Relaxed surfaces of BaNiO3 (P63/mmc)

Miller indices refer to the conventional cell with roughly a = 5.6 Å, c = 4.8 Å. A slab's termination, or an adsorbate's site, needn't be the most stable one. Unless it was free, the lattice is the bulk crystal's, which may come from another functional.

A (10-10) slab (6 Ba, 6 Ni and 18 O atoms), relaxed in r2SCAN:
30
Lattice="4.7792 0 0 0 5.6497 0 0 0 28.8475" pbc="T T F"
O 3.584 0 8.09
Ba 3.584 2.825 8.104
O 1.195 1.268 8.807
O 1.195 4.382 8.807
Ni 0.007 0 9.494
Ni 2.383 0 9.494
O 3.584 1.252 10.224
O 3.584 4.397 10.224
O 1.195 0 10.956
Ba 1.195 2.825 11.196
Ba 3.584 0 12.772
O 3.584 2.825 12.986
O 1.195 1.58 13.712
O 1.195 4.07 13.712
Ni 0 2.825 14.424
Ni 2.39 2.825 14.424
O 3.584 1.58 15.135
O 3.584 4.07 15.135
O 1.195 2.825 15.862
Ba 1.195 0 16.076
Ba 3.584 2.825 17.651
O 3.584 0 17.891
O 1.195 1.252 18.624
O 1.195 4.397 18.624
Ni 2.396 0 19.353
Ni 4.772 0 19.353
O 3.584 1.268 20.04
O 3.584 4.382 20.04
Ba 1.195 2.825 20.743
O 1.195 0 20.758

A (10-12) slab (10 Ba, 10 Ni and 30 O atoms), relaxed in r2SCAN:
50
Lattice="5.6497 0 0 0 10.8903 0 0 0 25.906" pbc="T T F"
O 2.109 3.116 7.562
O 3.541 3.116 7.562
O 0 8.245 8.097
Ni 2.825 4.444 8.59
Ba 2.825 7.822 8.6
Ni 0 9.848 8.654
O 0 0.797 9.098
Ba 2.825 1.158 9.285
O 1.598 5.582 9.43
O 4.052 5.582 9.43
O 1.31 9.763 9.984
O 4.34 9.763 9.984
O 2.825 3.587 10.441
Ba 0 3.598 10.515
Ni 0 0.018 10.777
Ni 2.825 5.418 10.807
O 2.825 7.257 11.247
Ba 0 7.451 11.193
O 1.237 1.179 11.565
O 4.413 1.179 11.565
O 1.566 5.325 12.217
O 4.083 5.325 12.217
O 0 10.118 12.498
Ba 2.825 9.94 12.631
Ni 0 1.049 12.953
Ni 2.825 6.494 12.953
Ba 2.825 3.047 13.275
O 0 2.87 13.408
O 1.566 7.663 13.689
O 4.083 7.663 13.689
O 1.237 0.918 14.341
O 4.413 0.918 14.341
Ba 0 5.537 14.713
O 2.825 5.731 14.659
Ni 0 2.08 15.129
Ni 2.825 7.57 15.099
Ba 0 9.39 15.392
O 2.825 9.4 15.466
O 1.31 3.225 15.922
O 4.34 3.225 15.922
O 1.598 7.406 16.476
O 4.052 7.406 16.476
Ba 2.825 0.939 16.621
O 0 1.301 16.808
Ni 0 3.139 17.252
Ba 2.825 5.166 17.306
Ni 2.825 8.544 17.316
O 0 4.742 17.809
O 2.109 9.872 18.344
O 3.541 9.872 18.344

A (11-22) slab (12 Ba, 12 Ni and 36 O atoms), relaxed in r2SCAN with the first 24 atoms held:
60
Lattice="7.4 0 0 0 9.7856 0 0 0 26.7464" pbc="T T F"
Ba 6.015 1.631 11.549
Ba 2.315 3.262 11.549
O 6.015 6.328 11.549
O 2.315 8.35 11.549
O 1.366 0.718 12.352
O 5.066 4.175 12.352
Ni 3.087 0 12.461
Ni 6.787 4.893 12.461
O 1.107 5.611 12.57
O 4.807 9.068 12.57
O 3.858 1.436 13.373
O 0.158 3.457 13.373
Ba 3.858 6.524 13.373
Ba 0.158 8.155 13.373
O 6.609 5.611 14.176
O 2.909 9.068 14.176
Ni 4.63 0 14.285
Ni 0.93 4.893 14.285
O 6.351 0.718 14.395
O 2.651 4.175 14.395
Ba 1.701 1.631 15.198
Ba 5.401 3.262 15.198
O 1.701 6.328 15.198
O 5.401 8.35 15.198
Ba 3.249 1.558 8.351
Ba 6.949 3.335 8.351
O 5.747 0.715 8.487
O 2.047 4.178 8.487
Ni 7.37 0.042 8.757
Ni 3.67 4.851 8.757
O 5.387 5.592 8.859
O 1.687 9.087 8.859
O 0.862 1.529 9.658
O 4.562 3.364 9.658
Ba 0.994 6.546 10.01
Ba 4.694 8.132 10.01
O 3.492 5.696 10.498
O 7.192 8.982 10.498
Ni 1.513 0.003 10.6
Ni 5.213 4.89 10.6
O 3.306 0.711 10.738
O 7.006 4.182 10.738
O 4.46 0.698 15.967
O 0.76 4.195 15.967
Ni 2.47 4.895 16.12
Ni 6.17 9.783 16.12
O 4.255 5.611 16.317
O 0.555 9.067 16.317
O 6.978 1.392 17.004
O 3.278 3.501 17.004
Ba 7.178 6.474 17.236
Ba 3.478 8.204 17.236
O 2.318 5.667 17.797
O 6.018 9.011 17.797
Ni 0.265 0.009 17.966
Ni 3.965 4.884 17.966
O 1.974 0.258 18.553
O 5.674 4.634 18.553
O 5.128 5.891 18.97
O 1.428 8.787 18.97

A (11-22) slab (12 Ba, 12 Ni and 36 O atoms), relaxed in r2SCAN with the first 24 atoms held:
60
Lattice="7.4 0 0 0 9.7856 0 0 0 26.7464" pbc="T T F"
Ba 6.015 1.631 11.549
Ba 2.315 3.262 11.549
O 6.015 6.328 11.549
O 2.315 8.35 11.549
O 1.366 0.718 12.352
O 5.066 4.175 12.352
Ni 3.087 0 12.461
Ni 6.787 4.893 12.461
O 1.107 5.611 12.57
O 4.807 9.068 12.57
O 3.858 1.436 13.373
O 0.158 3.457 13.373
Ba 3.858 6.524 13.373
Ba 0.158 8.155 13.373
O 6.609 5.611 14.176
O 2.909 9.068 14.176
Ni 4.63 0 14.285
Ni 0.93 4.893 14.285
O 6.351 0.718 14.395
O 2.651 4.175 14.395
Ba 1.701 1.631 15.198
Ba 5.401 3.262 15.198
O 1.701 6.328 15.198
O 5.401 8.35 15.198
O 5.698 0.513 8.389
Ba 3.282 1.639 8.389
Ba 6.982 3.254 8.389
O 1.998 4.38 8.389
Ni 3.573 5.096 8.715
Ni 7.273 9.583 8.715
O 5.365 5.591 8.849
O 1.665 9.087 8.849
O 0.987 1.662 9.784
O 4.687 3.231 9.784
Ba 0.949 6.569 9.962
Ba 4.649 8.11 9.962
O 3.507 5.588 10.444
O 7.207 9.09 10.444
Ni 1.534 0.056 10.579
Ni 5.234 4.836 10.579
O 3.308 0.685 10.736
O 7.008 4.208 10.736
O 4.461 0.699 15.969
O 0.761 4.194 15.969
Ni 2.468 4.895 16.12
Ni 6.168 9.783 16.12
O 4.258 5.611 16.327
O 0.558 9.068 16.327
O 6.977 1.39 17.007
O 3.277 3.503 17.007
Ba 7.17 6.469 17.227
Ba 3.47 8.209 17.227
O 2.318 5.67 17.797
O 6.018 9.009 17.797
Ni 0.262 0.007 17.967
Ni 3.962 4.886 17.967
O 1.97 0.26 18.557
O 5.67 4.633 18.557
O 5.127 5.891 18.974
O 1.427 8.787 18.974

A (20-21) slab (10 Ba, 10 Ni and 30 O atoms), relaxed in r2SCAN with the first 20 atoms held:
50
Lattice="5.6497 0 0 2.8249 10.7379 0 0 0 26.6014" pbc="T T F"
Ni 5.65 2.127 11.261
O 5.65 0.409 11.994
Ba 2.825 0.32 12.168
Ni 5.65 4.254 12.35
O 4.407 5.645 12.255
O 6.893 5.645 12.255
O 1.243 2.864 12.444
O 4.407 2.864 12.444
Ba 2.825 8.188 12.531
O 5.65 8.099 12.705
Ni 5.65 6.381 13.439
O 5.65 4.664 14.172
Ba 2.825 4.575 14.346
O 4.407 9.899 14.433
O 6.893 9.899 14.433
Ni 5.65 8.508 14.528
O 4.407 7.118 14.622
O 6.893 7.118 14.622
Ba 5.65 1.704 14.709
O 2.825 1.615 14.883
O 2.108 4.817 7.816
O 3.541 4.817 7.816
Ni 2.825 6.501 7.937
O 4.075 7.845 7.96
O 7.225 7.845 7.96
Ba 5.65 10.145 8.25
O 2.825 10.258 8.396
Ni 2.825 8.575 9.105
O 2.825 6.743 9.774
Ba 5.65 6.723 9.953
O 1.255 1.364 10.104
O 4.395 1.364 10.104
Ba 2.825 3.715 10.229
Ni 2.825 10.726 10.174
O 4.085 9.318 10.298
O 7.215 9.318 10.298
O 5.65 3.873 10.558
Ni 5.65 10.645 15.657
Ba 2.825 8.673 16.335
O 5.65 8.882 16.354
O 1.474 3.466 16.648
O 4.175 3.466 16.648
Ba 5.65 5.779 16.625
Ni 2.825 2.099 16.742
O 1.569 0.657 16.819
O 4.081 0.657 16.819
O 2.825 6.005 17.229
Ni 2.825 4.305 17.76
Ba 5.65 2.045 18.334
O 2.825 2.637 18.546

A (10-11) slab (6 Ba, 6 Ni and 18 O atoms), relaxed in r2SCAN with the first 12 atoms held:
30
Lattice="5.6497 0 0 2.8249 6.8396 0 0 0 26.0566" pbc="T T F"
O 4.068 5.491 11.319
O 7.231 5.491 11.319
Ni 0 0 11.672
O 1.243 1.348 12.025
O 4.407 1.348 12.025
Ba 2.825 3.671 13.097
O 5.65 3.532 13.233
Ni 5.65 1.67 13.381
O 2.825 6.648 13.53
Ba 5.65 6.508 13.666
O 1.243 1.991 14.738
O 4.407 1.991 14.738
O 2.66 2.002 7.629
Ni 2.808 3.543 8.2
O 4.039 4.856 8.6
O 7.269 4.865 8.597
Ba 2.813 0.103 9.415
O 5.649 0.199 9.842
Ni 2.828 5.187 9.946
O 2.825 3.259 9.99
Ba 5.654 3.232 10.355
Ni 5.658 3.333 15.122
O 4.373 4.642 15.378
O 6.877 4.682 15.566
Ba 8.393 6.835 16.367
O 5.523 6.819 16.677
Ni 5.339 5.038 16.832
Ba 2.793 2.829 16.922
O 5.554 3.106 16.952
O 3.929 5.068 17.88

A (11-21) slab (10 Ba, 10 Ni and 30 O atoms), relaxed in r2SCAN with the first 16 atoms held:
50
Lattice="7.4 0 0 0.9298 7.3414 0 0 0 27.9591" pbc="T T F"
Ni 0 0 12.156
O 6.609 6.782 12.618
O 7.223 1.757 12.764
Ba 3.858 5.574 12.764
O 2.315 2.997 12.909
Ni 1.543 1.36 13.372
O 1.701 7.065 13.834
O 3.264 0.963 13.98
Ba 7.558 4.487 13.98
O 4.807 3.28 14.125
Ni 3.087 2.72 14.588
O 1.366 2.16 15.05
Ba 6.015 0.953 15.195
O 2.909 4.477 15.195
O 5.401 5.717 15.341
Ni 4.63 4.08 15.803
O 4.258 4.758 8.068
Ba 5.075 0.458 8.321
Ni 3.383 3.25 8.54
O 2.721 1.592 8.651
O 5.677 2.737 9.222
O 6.964 5.225 9.224
Ba 2.549 6.475 9.356
Ni 5.251 4.503 9.642
O 3.494 3.969 10.183
O 5.038 6.358 10.29
O 6.64 0.28 10.449
Ba 0.738 2.913 10.355
Ni 6.77 5.972 10.908
O 6.032 4.348 11.389
O 1.106 5.59 11.524
O 1.725 0.558 11.682
Ba 4.572 1.887 11.688
O 3.852 2.437 16.272
O 6.347 3.693 16.447
Ba 3.341 7.222 16.486
O 7.872 6.051 16.554
Ni 6.158 5.479 17.049
O 4.436 4.849 17.465
Ba 1.679 3.848 17.649
O 5.998 7.275 17.608
O 0.267 1.229 17.804
Ni 7.718 6.851 18.259
O 6.951 5.233 18.671
Ba 5.346 2.458 18.75
O 2.046 6.462 18.771
O 2.676 1.764 19.268
Ni 1.048 0.817 19.411
O 6.764 0.433 19.87
O 1.639 2.452 19.998

A (21-32) slab (14 Ba, 14 Ni and 42 O atoms), relaxed in r2SCAN:
70
Lattice="7.4 0 0 1.2269 12.2071 0 0 0 26.4666" pbc="T T F"
O 2.281 9.398 8.182
O 8.398 11.668 8.558
O 1.489 6.473 8.668
O 3.299 3.505 8.823
Ba 4.191 0.841 8.895
Ni 2.157 4.782 8.91
Ni 2.705 10.934 8.911
Ba 7.218 9.329 9.106
O 4.467 10.535 9.186
O 0.473 4.456 9.4
O 1.715 0.491 9.769
O 6.33 6.741 9.962
Ba 3.438 8.074 10.045
O 6.548 1.695 10.191
Ni 7.38 0.028 10.279
Ni 0.64 6.083 10.263
O 1.965 10.53 10.494
O 2.427 5.371 10.576
Ba 5.136 4.294 10.678
O 6.875 11.703 10.835
O 0.83 7.712 11.18
O 4.108 1.726 11.439
Ba 1.386 2.821 11.465
O 5.702 8.897 11.64
Ni 5.846 1.084 11.783
Ni 6.501 7.211 11.75
O 7.285 5.523 11.894
Ba 4.148 11.4 11.99
O 0.161 0.474 12.124
O 4.783 6.687 12.274
O 6.027 2.697 12.713
O 3.187 8.9 12.9
Ba 7.833 10.176 13.01
O 3.551 3.882 13.075
Ni 4.313 2.181 13.233
Ni 4.927 8.285 13.233
O 5.076 0.481 13.392
Ba 2.021 6.393 13.457
O 6.667 7.67 13.567
O 2.6 1.665 13.754
O 5.071 9.882 14.192
O 1.066 3.888 14.343
Ba 5.705 5.17 14.477
O 2.568 11.047 14.573
Ni 2.78 3.279 14.683
Ni 3.353 9.359 14.716
O 4.152 7.672 14.827
Ba 7.241 1.542 15.001
O 4.519 2.636 15.028
O 1.623 8.857 15.286
O 2.979 4.867 15.631
Ba 3.491 0.068 15.788
O 7.427 11.199 15.89
O 7.889 6.04 15.973
Ni 1.247 4.334 16.188
Ni 1.814 10.487 16.203
O 2.079 2.668 16.276
Ba 6.416 8.496 16.421
O 3.523 9.829 16.505
O 6.912 3.872 16.697
O 1.98 12.114 17.066
O 5.387 6.035 17.281
Ba 2.636 7.241 17.361
O 5.328 0.858 17.643
Ba 4.436 3.522 17.571
Ni 7.148 5.636 17.556
Ni 7.697 11.788 17.556
O 8.364 10.096 17.798
O 1.456 4.901 17.909
O 7.573 7.172 18.285

A (11-21) slab (20 Ba, 20 Ni and 60 O atoms), relaxed in r2SCAN:
100
Lattice="9.7856 0 0 0 11.1033 0 0 0 27.9591" pbc="T T F"
O 5.652 10.526 8.02
Ba 1.622 1.906 8.098
O 0.841 4.414 8.208
O 1.626 6.977 8.194
O 4.184 2.588 8.39
Ni 4.848 0.975 8.468
Ni 0.163 6.173 8.725
O 3.461 11.085 8.97
Ba 3.335 5.334 9.058
O 8.438 5.053 9.234
O 9.166 7.734 9.173
O 4.192 8.306 9.207
Ba 8.138 10.128 9.23
O 9.081 2.323 9.301
Ni 4.874 9.946 9.616
Ni 0.019 3.992 9.8
O 5.599 0.634 10.046
Ba 6.616 3.246 10.319
O 0.762 5.626 10.326
Ba 1.675 8.563 10.309
O 6.267 8.943 10.303
O 1.45 2.879 10.442
O 5.579 6.171 10.401
O 0.685 0.191 10.468
Ni 4.874 7.851 10.848
Ni 9.753 1.87 10.969
O 4.143 9.537 11.3
Ba 8.105 6.653 11.413
O 3.446 6.797 11.429
O 8.317 0.814 11.55
O 9.046 3.517 11.476
Ba 3.23 1.021 11.622
O 4.16 4.076 11.566
O 9.03 9.255 11.764
Ni 4.865 5.748 12.05
Ni 9.752 10.912 12.186
O 6.294 4.697 12.647
O 5.577 7.409 12.551
O 0.675 1.46 12.653
O 5.583 1.989 12.823
Ba 1.602 4.485 12.811
O 1.404 9.894 12.827
Ba 6.479 10.071 12.841
O 0.688 7.208 13.022
Ni 4.861 3.666 13.259
Ni 9.759 8.87 13.45
O 4.14 5.323 13.722
O 3.431 2.63 13.88
O 9.04 10.55 13.873
Ba 8.128 2.466 13.956
Ba 3.235 8.018 14.003
O 8.324 7.854 14.079
O 4.147 11.037 14.087
O 9.032 5.161 14.237
Ni 4.866 1.613 14.509
Ni 9.754 6.817 14.7
O 5.581 3.276 14.937
Ba 1.586 0.412 15.118
O 6.297 0.59 15.132
Ba 6.495 5.999 15.148
O 0.69 8.495 15.136
O 1.401 5.787 15.312
O 5.567 9.024 15.306
O 0.684 3.075 15.408
Ni 4.859 10.674 15.773
Ni 9.758 4.735 15.909
O 4.137 1.229 16.195
Ba 8.123 9.463 16.337
O 9.053 6.407 16.394
O 3.424 9.67 16.409
O 8.339 3.686 16.53
Ba 3.212 3.83 16.546
O 4.153 6.967 16.483
O 9.036 0.946 16.66
Ni 4.86 8.613 16.99
Ni 9.767 2.633 17.111
O 6.343 7.605 17.517
O 5.578 10.293 17.491
Ba 6.568 1.921 17.65
O 0.686 4.312 17.558
O 5.655 4.858 17.633
Ba 1.723 7.237 17.641
O 1.374 1.541 17.656
O 0.706 9.849 17.914
Ni 4.912 6.491 18.159
Ni 9.767 0.538 18.343
Ba 3.245 0.356 18.729
O 3.545 5.431 18.725
O 4.189 8.161 18.658
O 9.085 2.178 18.752
O 4.273 2.749 18.786
Ba 8.228 5.15 18.901
O 8.354 10.502 18.989
Ni 5.056 4.31 19.234
Ni 9.741 9.509 19.491
O 9.077 7.896 19.569
O 6.519 3.506 19.765
O 5.733 6.069 19.752
Ba 6.515 8.578 19.862
O 0.759 11.06 19.939

A (11-22) slab (12 Ba, 12 Ni and 36 O atoms), relaxed in r2SCAN with the first 24 atoms held:
60
Lattice="7.4 0 0 0 9.7856 0 0 0 26.7464" pbc="T T F"
Ba 2.928 1.631 11.549
Ba 6.628 3.262 11.549
O 2.928 6.328 11.549
O 6.628 8.35 11.549
O 5.679 0.718 12.352
O 1.979 4.175 12.352
Ni 0 0 12.461
Ni 3.7 4.893 12.461
O 5.421 5.611 12.57
O 1.721 9.068 12.57
O 0.772 1.436 13.373
O 4.472 3.457 13.373
Ba 0.772 6.524 13.373
Ba 4.472 8.155 13.373
O 3.523 5.611 14.176
O 7.223 9.068 14.176
Ni 1.543 0 14.285
Ni 5.243 4.893 14.285
O 3.264 0.718 14.395
O 6.964 4.175 14.395
Ba 6.015 1.631 15.198
Ba 2.315 3.262 15.198
O 6.015 6.328 15.198
O 2.315 8.35 15.198
O 7.33 6.477 8.185
Ba 0.142 1.746 8.302
O 2.555 0.364 8.478
Ni 4.204 0.123 8.841
O 6.462 4.068 8.764
O 5.929 9.195 8.826
Ni 0.561 5.011 8.873
O 2.351 5.665 8.966
Ba 5.046 6.251 9.455
O 5.088 1.441 9.711
O 1.436 3.44 9.7
Ba 1.351 8.04 9.783
O 4.103 9.046 10.43
Ni 2.198 4.86 10.616
O 0.457 5.556 10.569
Ni 5.841 9.769 10.613
O 0.156 0.707 10.721
O 3.905 4.168 10.788
O 1.339 0.725 15.958
O 5.087 4.186 16.026
Ni 3.045 0.032 16.131
Ni 6.802 4.909 16.134
O 4.786 9.122 16.178
O 1.14 5.632 16.316
O 3.807 1.453 17.046
O 0.156 3.452 17.036
Ba 3.892 6.638 16.963
Ba 0.197 8.427 17.292
O 2.893 9.013 17.78
Ni 1.039 4.769 17.905
O 6.714 5.483 17.92
Ni 4.682 9.668 17.873
O 6.181 0.824 17.983
O 2.688 4.529 18.269
Ba 5.101 3.147 18.445
O 5.314 8.201 18.561

A (11-22) slab (12 Ba, 12 Ni and 36 O atoms), relaxed in r2SCAN with the first 30 atoms held:
60
Lattice="7.4 0 0 0 9.7856 0 0 0 27.7679" pbc="T T F"
O 5.679 0.718 11.549
O 1.979 4.175 11.549
Ni 0 0 11.658
Ni 3.7 4.893 11.658
O 5.421 5.611 11.767
O 1.721 9.068 11.767
O 0.772 1.436 12.57
O 4.472 3.457 12.57
Ba 0.772 6.524 12.57
Ba 4.472 8.155 12.57
O 3.523 5.611 13.373
O 7.223 9.068 13.373
Ni 1.543 0 13.483
Ni 5.243 4.893 13.483
O 3.264 0.718 13.592
O 6.964 4.175 13.592
Ba 6.015 1.631 14.395
Ba 2.315 3.262 14.395
O 6.015 6.328 14.395
O 2.315 8.35 14.395
O 1.366 0.718 15.198
O 5.066 4.175 15.198
Ni 3.087 0 15.307
Ni 6.787 4.893 15.307
O 1.107 5.611 15.416
O 4.807 9.068 15.416
O 3.858 1.436 16.219
O 0.158 3.457 16.219
Ba 3.858 6.524 16.219
Ba 0.158 8.155 16.219
O 3.405 8.238 7.364
Ni 4.405 9.437 8.01
O 6.135 8.911 8.19
O 5.036 1.23 8.803
Ba 1.436 8.154 9.116
Ba 5.281 6.468 9.178
O 0.472 5.549 9.563
O 4.149 8.96 9.749
Ni 2.106 4.945 9.842
Ni 5.893 9.75 9.821
O 3.814 4.201 9.906
O 0.194 0.707 9.955
O 2.984 6.397 10.687
O 6.658 8.31 10.791
Ba 3.174 1.645 10.929
Ba 6.766 3.226 10.947
O 6.633 5.595 16.988
O 2.932 9.087 16.995
O 6.327 0.813 17.138
O 2.625 4.072 17.08
Ni 0.935 4.871 17.142
Ni 4.788 9.699 17.08
O 5.376 8.273 17.796
Ba 1.643 1.605 17.877
O 1.792 6.164 18.05
Ba 5.551 3.384 18.166
O 4.153 5.428 18.736
O 0.821 4.023 18.761
Ni 2.665 4.597 18.776
O 3.225 3.049 19.372

A (11-22) slab (12 Ba, 12 Ni and 36 O atoms), relaxed in r2SCAN with the first 30 atoms held:
60
Lattice="7.4 0 0 0 9.7856 0 0 0 27.7679" pbc="T T F"
O 5.679 0.718 11.549
O 1.979 4.175 11.549
Ni 0 0 11.658
Ni 3.7 4.893 11.658
O 5.421 5.611 11.767
O 1.721 9.068 11.767
O 0.772 1.436 12.57
O 4.472 3.457 12.57
Ba 0.772 6.524 12.57
Ba 4.472 8.155 12.57
O 3.523 5.611 13.373
O 7.223 9.068 13.373
Ni 1.543 0 13.483
Ni 5.243 4.893 13.483
O 3.264 0.718 13.592
O 6.964 4.175 13.592
Ba 6.015 1.631 14.395
Ba 2.315 3.262 14.395
O 6.015 6.328 14.395
O 2.315 8.35 14.395
O 1.366 0.718 15.198
O 5.066 4.175 15.198
Ni 3.087 0 15.307
Ni 6.787 4.893 15.307
O 1.107 5.611 15.416
O 4.807 9.068 15.416
O 3.858 1.436 16.219
O 0.158 3.457 16.219
Ba 3.858 6.524 16.219
Ba 0.158 8.155 16.219
O 3.457 8.153 7.402
Ni 4.401 9.418 8.025
O 6.139 8.899 8.196
O 5.029 1.224 8.801
Ba 1.428 8.159 9.11
Ba 5.262 6.474 9.158
O 0.476 5.546 9.554
Ni 2.104 4.944 9.844
O 4.147 8.968 9.772
Ni 5.892 9.749 9.821
O 3.812 4.2 9.907
O 0.198 0.708 9.955
O 2.976 6.39 10.691
O 6.661 8.309 10.794
Ba 3.172 1.64 10.924
Ba 6.758 3.221 10.939
O 6.632 5.595 16.988
O 2.933 9.087 16.996
O 6.327 0.814 17.137
O 2.622 4.07 17.084
Ni 0.933 4.87 17.141
Ni 4.789 9.702 17.079
O 5.376 8.276 17.794
Ba 1.64 1.604 17.876
O 1.787 6.162 18.056
Ba 5.546 3.386 18.162
O 4.144 5.427 18.745
O 0.816 4.022 18.764
Ni 2.656 4.593 18.782
O 3.22 3.045 19.376

A (11-21) slab (10 Ba, 10 Ni and 30 O atoms), relaxed in r2SCAN with the first 17 atoms held:
50
Lattice="7.4 0 0 0.9298 7.3414 0 0 0 27.8134" pbc="T T F"
O 1.721 0.56 11.693
Ni 0 0 12.156
O 6.609 6.782 12.618
O 7.223 1.757 12.764
Ba 3.858 5.574 12.764
O 2.315 2.997 12.909
Ni 1.543 1.36 13.372
O 1.701 7.065 13.834
O 3.264 0.963 13.98
Ba 7.558 4.487 13.98
O 4.807 3.28 14.125
Ni 3.087 2.72 14.588
O 1.366 2.16 15.05
Ba 6.015 0.953 15.195
O 2.909 4.477 15.195
O 5.401 5.717 15.341
Ni 4.63 4.08 15.803
O 1.965 3.917 8.138
O 4.4 4.901 8.115
Ba 4.985 0.275 8.259
Ni 3.526 3.279 8.579
O 2.926 1.562 8.864
O 5.388 2.792 9.071
Ba 2.389 6.28 9.225
O 6.944 5.218 9.262
Ni 5.261 4.562 9.69
Ba 0.731 2.841 10.175
O 3.548 3.996 10.226
O 6.621 0.277 10.445
O 5.045 6.334 10.355
Ni 6.782 5.959 10.941
O 6.058 4.312 11.402
O 1.116 5.586 11.54
Ba 4.503 1.814 11.619
O 3.852 2.436 16.275
O 6.343 3.695 16.461
Ba 3.328 7.208 16.454
O 7.878 6.063 16.571
Ni 6.157 5.473 17.059
Ba 1.601 3.763 17.53
O 4.433 4.85 17.47
O 5.995 7.264 17.622
O 0.241 1.264 17.797
Ni 7.709 6.866 18.269
O 6.969 5.247 18.683
Ba 5.107 2.354 18.75
O 2.041 6.537 18.822
O 2.513 1.835 19.193
Ni 1.072 0.894 19.33
O 6.797 0.456 19.876

A (10-13) slab (14 Ba, 14 Ni and 42 O atoms), relaxed in r2SCAN with the first 27 atoms held:
70
Lattice="5.6497 0 0 2.8249 15.4369 0 0 0 27.6054" pbc="T T F"
Ba 5.65 3.472 11.657
O 4.407 9.732 12.131
O 6.893 9.732 12.131
Ni 2.825 5.392 12.288
O 1.243 1.052 12.444
O 4.407 1.052 12.444
Ba 5.65 7.313 12.919
O 2.825 7.127 12.98
Ni 5.65 10.784 13.045
O 2.825 14.442 13.111
Ba 5.65 14.256 13.172
O 1.582 5.08 13.646
O 4.068 5.08 13.646
Ni 5.65 0.74 13.803
O 4.407 11.837 13.959
O 6.893 11.837 13.959
Ba 2.825 2.661 14.434
O 5.65 2.475 14.494
Ni 2.825 6.132 14.56
O 5.65 9.789 14.626
Ba 2.825 9.604 14.686
O 1.243 0.427 15.161
O 4.407 0.427 15.161
Ni 5.65 11.524 15.317
O 1.582 7.184 15.474
O 4.068 7.184 15.474
Ba 2.825 13.445 15.949
O 4.55 14.998 8.249
Ni 5.655 9.237 8.607
Ba 5.749 12.808 8.821
O 3.009 12.948 8.807
O 3.469 3.57 8.88
O 4.391 10.268 9.312
O 6.953 10.258 9.334
Ni 3.167 14.635 9.268
Ba 2.905 1.178 9.914
O 5.775 1.028 9.968
Ni 2.923 4.665 9.99
O 5.628 8.217 10.059
Ba 2.819 8.2 10.464
O 7.279 14.426 10.51
O 4.137 14.396 10.74
Ni 5.657 10.02 10.755
O 1.641 5.718 10.872
O 4.053 5.741 10.91
O 5.656 11.762 11.426
Ba 2.828 12.039 11.421
Ni 0.008 0.025 11.515
O 2.827 3.659 11.498
Ni 5.64 1.469 16.102
O 2.83 5.106 16.082
O 5.637 13.266 16.089
Ba 5.67 4.972 16.264
O 4.446 11.191 16.687
O 6.826 11.23 16.716
O 4.357 2.529 16.893
Ni 2.835 6.923 16.916
O 1.182 2.48 17.106
O 2.832 8.66 17.279
Ba 5.665 8.55 17.431
O 5.511 0.465 17.649
Ni 5.557 12.278 17.602
Ba 2.729 0.372 17.729
O 1.518 6.467 18.034
O 4.163 6.456 18.016
Ni 5.322 2.301 18.372
O 5.046 13.381 18.716
O 5.599 3.912 18.911
Ba 2.831 4.402 18.888
O 3.928 1.97 19.362

A (10-13) slab (14 Ba, 14 Ni and 42 O atoms), relaxed in r2SCAN with the first 27 atoms held:
70
Lattice="5.6497 0 0 2.8249 15.4369 0 0 0 27.6054" pbc="T T F"
Ba 5.65 3.472 11.657
O 4.407 9.732 12.131
O 6.893 9.732 12.131
Ni 2.825 5.392 12.288
O 1.243 1.052 12.444
O 4.407 1.052 12.444
Ba 5.65 7.313 12.919
O 2.825 7.127 12.98
Ni 5.65 10.784 13.045
O 2.825 14.442 13.111
Ba 5.65 14.256 13.172
O 1.582 5.08 13.646
O 4.068 5.08 13.646
Ni 5.65 0.74 13.803
O 4.407 11.837 13.959
O 6.893 11.837 13.959
Ba 2.825 2.661 14.434
O 5.65 2.475 14.494
Ni 2.825 6.132 14.56
O 5.65 9.789 14.626
Ba 2.825 9.604 14.686
O 1.243 0.427 15.161
O 4.407 0.427 15.161
Ni 5.65 11.524 15.317
O 1.582 7.184 15.474
O 4.068 7.184 15.474
Ba 2.825 13.445 15.949
O 4.545 15.002 8.248
Ni 5.659 9.236 8.607
Ba 5.745 12.808 8.823
O 3 12.953 8.799
O 3.536 3.567 8.911
O 4.406 10.283 9.309
O 6.939 10.26 9.328
Ni 3.164 14.636 9.268
Ba 2.908 1.184 9.916
O 5.777 1.026 9.968
Ni 2.932 4.661 9.995
O 5.634 8.211 10.076
Ba 2.819 8.191 10.469
O 7.279 14.426 10.511
O 4.136 14.394 10.738
Ni 5.655 10.015 10.758
O 1.645 5.717 10.871
O 4.058 5.742 10.919
O 5.655 11.764 11.43
Ba 2.827 12.041 11.43
Ni 0.008 0.024 11.516
O 2.823 3.656 11.51
Ni 5.639 1.469 16.101
O 2.829 5.109 16.085
O 5.641 13.269 16.079
Ba 5.668 4.971 16.256
O 4.439 11.191 16.679
O 6.824 11.232 16.719
O 4.355 2.529 16.892
Ni 2.833 6.924 16.925
O 1.182 2.48 17.106
O 2.831 8.663 17.26
Ba 5.664 8.561 17.411
O 5.51 0.466 17.648
Ni 5.544 12.281 17.596
Ba 2.725 0.363 17.724
O 1.513 6.465 18.028
O 4.155 6.454 18.018
Ni 5.32 2.298 18.371
O 4.961 13.381 18.681
O 5.595 3.911 18.905
Ba 2.823 4.38 18.883
O 3.931 1.959 19.364
